Relaxed surfaces of AlTiMnFe (F-43m)

Miller indices refer to the conventional cell with roughly a = 5.9 Å. A slab's termination, or an adsorbate's site, needn't be the most stable one. Unless it was free, the lattice is the bulk crystal's, which may come from another functional.

A (100) slab (4 Al, 4 Fe, 4 Mn and 4 Ti atoms, net moment 17.6 μB), relaxed in r2SCAN with the first 8 atoms held:
16
Lattice="4.269 0 0 0 4.269 0 0 0 25.2653" pbc="T T F"
Ti 0 0 10.369
Al 2.135 2.135 10.369
Mn 2.135 0 11.878
Fe 0 2.135 11.878
Al 0 0 13.387
Ti 2.135 2.135 13.387
Fe 2.135 0 14.897
Mn 0 2.135 14.897
Al 0 0 7.439
Ti 2.135 2.135 7.403
Fe 2.135 0 8.819
Mn 0 2.135 8.835
Ti 0 0 16.421
Al 2.135 2.135 16.396
Fe 0 2.135 17.857
Mn 2.135 0 18.07

A (110) slab (5 Al, 5 Fe, 5 Mn and 5 Ti atoms, net moment 21 μB), relaxed in r2SCAN:
20
Lattice="4.269 0 0 0 6.0373 0 0 0 23.2381" pbc="T T F"
Mn 2.135 1.467 7.294
Ti 0 3.069 7.389
Al 0 6.012 7.38
Fe 2.135 4.552 7.491
Ti 2.135 0.01 9.49
Fe 0 1.534 9.477
Al 2.135 2.996 9.487
Mn 0 4.505 9.489
Al 0 0.004 11.619
Mn 2.135 1.512 11.619
Ti 0 3.014 11.619
Fe 2.135 4.533 11.619
Ti 2.135 0.01 13.748
Mn 0 4.505 13.75
Fe 0 1.534 13.761
Al 2.135 2.996 13.751
Fe 2.135 4.552 15.747
Ti 0 3.069 15.85
Mn 2.135 1.467 15.944
Al 0 6.012 15.858

A (111) slab (3 Al, 3 Fe, 3 Mn and 3 Ti atoms, net moment 11.9 μB), relaxed in r2SCAN with the first 4 atoms held:
12
Lattice="4.269 0 0 -2.1345 3.6971 0 0 0 24.2855" pbc="T T F"
Mn 0 0 10.836
Al 0 2.465 11.707
Fe 2.135 1.232 12.578
Ti 0 0 13.45
Mn 2.135 1.232 7.424
Al 0 0 8.277
Fe 0 2.465 9.003
Ti 2.135 1.232 9.97
Mn 0 2.465 14.364
Al 2.135 1.232 15.245
Fe 0 0 15.894
Ti 0 2.465 16.829

A (331) slab (8 Al, 8 Fe, 8 Mn and 8 Ti atoms, net moment 32.8 μB), relaxed in r2SCAN with the first 12 atoms held:
32
Lattice="4.269 0 0 2.1345 9.3041 0 0 0 25.4342" pbc="T T F"
Fe 2.135 5.387 10.813
Ti 4.269 3.918 11.159
Mn 2.135 2.448 11.505
Al 4.269 0.979 11.851
Fe 4.269 8.814 12.198
Ti 2.135 7.345 12.544
Mn 4.269 5.876 12.89
Al 2.135 4.407 13.236
Fe 4.269 2.938 13.583
Ti 2.135 1.469 13.929
Mn 0 0 14.275
Al 4.269 7.835 14.622
Mn 2.135 1.464 7.444
Al 2.135 9.255 7.773
Fe 4.269 7.889 8.181
Ti 2.135 6.431 8.444
Mn 4.269 4.808 8.635
Al 2.135 3.438 9.141
Fe 4.269 1.988 9.356
Ti 2.135 0.476 9.797
Mn 2.135 8.29 10.145
Al 4.269 6.814 10.471
Fe 2.135 6.426 14.991
Ti 4.269 4.904 15.315
Mn 2.135 3.376 15.699
Al 4.269 1.918 16.009
Fe 2.135 0.495 16.202
Ti 2.135 8.427 16.709
Mn 4.269 6.848 17.086
Al 2.135 5.355 17.363
Fe 4.269 3.922 17.544
Ti 2.135 2.302 17.911

A (210) slab (16 Al, 16 Fe, 16 Mn and 16 Ti atoms, net moment 69.6 μB), relaxed in r2SCAN:
64
Lattice="6.0373 0 0 0 13.4999 0 0 0 25.4999" pbc="T T F"
Al 6.02 0.044 7.457
Ti 2.989 0.158 7.471
Mn 1.502 5.049 7.945
Mn 4.513 11.511 7.928
Fe 1.517 11.633 8.124
Fe 4.539 4.78 8.244
Al 2.981 2.801 8.735
Ti 6.019 2.752 8.67
Al 0.022 9.507 8.693
Ti 2.988 9.457 8.667
Mn 4.602 7.338 9.168
Mn 1.52 0.741 9.382
Fe 4.494 0.733 9.362
Fe 1.482 7.453 9.427
Al 3.042 12.193 10.045
Al 0.04 5.387 10.146
Ti 3.006 5.409 10.101
Ti 6.029 12.169 10.056
Mn 4.546 3.381 10.733
Mn 1.562 10.113 10.678
Fe 4.487 10.131 10.677
Fe 1.483 3.336 10.767
Al 3.066 8.081 11.347
Al 6.023 1.341 11.399
Ti 3.014 1.366 11.412
Ti 6.036 8.107 11.354
Mn 1.526 6.113 12.126
Fe 4.529 6.076 12.127
Fe 1.505 12.828 12.064
Mn 4.518 12.829 12.085
Al 0.003 10.793 12.706
Ti 3.026 10.789 12.72
Ti 0.007 4.061 12.78
Al 3.022 4.057 12.794
Mn 1.499 2.021 13.415
Fe 4.524 2.022 13.436
Mn 4.545 8.737 13.374
Fe 1.511 8.774 13.373
Al 3.004 0.009 14.101
Ti 3.017 6.743 14.146
Ti 6.033 13.483 14.087
Al 0.047 6.769 14.153
Fe 4.502 11.514 14.733
Fe 1.469 4.719 14.823
Mn 4.58 4.737 14.822
Mn 1.527 11.469 14.767
Ti 3.01 2.68 15.444
Ti 6.024 9.441 15.399
Al 3.059 9.463 15.354
Al 0.024 2.657 15.455
Fe 1.476 0.617 16.138
Mn 4.539 0.609 16.118
Fe 4.5 7.397 16.072
Mn 1.583 7.512 16.331
Al 3.041 5.343 16.807
Ti 6.007 5.393 16.833
Al 6 12.049 16.765
Ti 3.001 12.097 16.83
Fe 1.52 10.07 17.256
Fe 4.536 3.217 17.376
Mn 1.495 3.339 17.572
Mn 4.521 9.8 17.555
Ti 6.008 1.192 18.029
Al 3.002 1.306 18.043
